Relaxed crystal structures

Cs2SiF6 (P-3m1), relaxed in r2SCAN0:
{"group": "P-3m1", "cell": {"a": 6.019, "c": 4.94}, "sites": [["Cs", "2d", "1/3", "2/3", 0.3036], ["Si", "1a", 0, 0, 0], ["F", "6i", 0.1331, 0.8669, 0.8054]]}

CsNaSiF6 (F-43m), relaxed in r2SCAN0:
{"group": "F-43m", "cell": {"a": 8.332}, "sites": [["Cs", "4c", 0.25, 0.25, 0.25], ["Na", "4b", 0.5, 0.5, 0.5], ["Si", "4a", 0, 0, 0], ["F", "24f", 0.203, 0, 0]]}

CsAlF4 (P4/mmm), relaxed in r2SCAN0:
{"group": "P4/mmm", "cell": {"a": 3.694, "c": 6.475}, "sites": [["Cs", "1d", 0.5, 0.5, 0.5], ["Al", "1a", 0, 0, 0], ["F", "2f", 0, 0.5, 0], ["F", "2g", 0, 0, 0.2691]]}

CsBF4 (P4/nbm), relaxed in r2SCAN0:
{"group": "P4/nbm", "origin": 1, "cell": {"a": 6.754, "c": 4.639}, "sites": [["Cs", "2b", 0, 0, 0.5], ["B", "2c", 0, 0.5, 0], ["F", "8m", 0.1189, 0.6189, 0.1735]]}

CsBF4 (F-43m), relaxed in r2SCAN0:
{"group": "F-43m", "cell": {"a": 7.64}, "sites": [["Cs", "4b", 0.5, 0.5, 0.5], ["B", "4a", 0, 0, 0], ["F", "16e", 0.1051, 0.1051, 0.1051]]}
